Relaxed point defects in Cu3Al (Pmmn)

Each is one defect in a periodic cell, named by the atoms that it adds and removes. Nearby atoms may have rearranged, and its site needn't be the most stable one. Unless it was free, the lattice is the bulk crystal's, which may come from another functional.

One interstitial H atom (Al8Cu24H), relaxed in r2SCAN with the lattice free:
33
Lattice="4.1687 -5.137 -4.5243 12.5061 -5.137 -13.573 25.024 0 -18.0862" pbc="T T T"
Cu 34.409 -7.712 -28.673
Cu 34.402 -5.127 -28.677
Cu 32.32 -6.417 -27.898
Al 30.245 -6.421 -26.404
H 27.026 -8.991 -25.048
Cu 30.24 -5.133 -24.148
Cu 28.151 -6.428 -23.374
Al 28.142 -3.854 -23.373
Al 26.076 -6.424 -21.879
Cu 26.067 -3.854 -21.878
Cu 23.999 -5.17 -21.118
Cu 21.903 -7.708 -19.629
Cu 21.884 -5.156 -19.613
Cu 26.065 -2.581 -19.629
Cu 19.805 -6.421 -18.854
Al 24.031 -3.854 -18.764
Al 17.716 -6.401 -17.38
Cu 21.902 -3.854 -17.354
Cu 15.637 -7.701 -16.584
Cu 19.819 -5.144 -16.574
Cu 19.819 -2.564 -16.574
Cu 17.734 -5.137 -15.105
Cu 15.637 -6.424 -14.329
Al 15.655 -3.854 -14.346
Al 13.547 -6.444 -12.856
Cu 13.527 -3.854 -12.889
Cu 11.469 -5.144 -12.059
Cu 15.661 -2.538 -12.069
Cu 13.547 -2.552 -10.565
Al 11.466 -3.854 -9.797
Cu 9.411 -3.854 -8.286
Cu 7.302 -5.149 -7.52
Cu 7.302 -2.559 -7.52
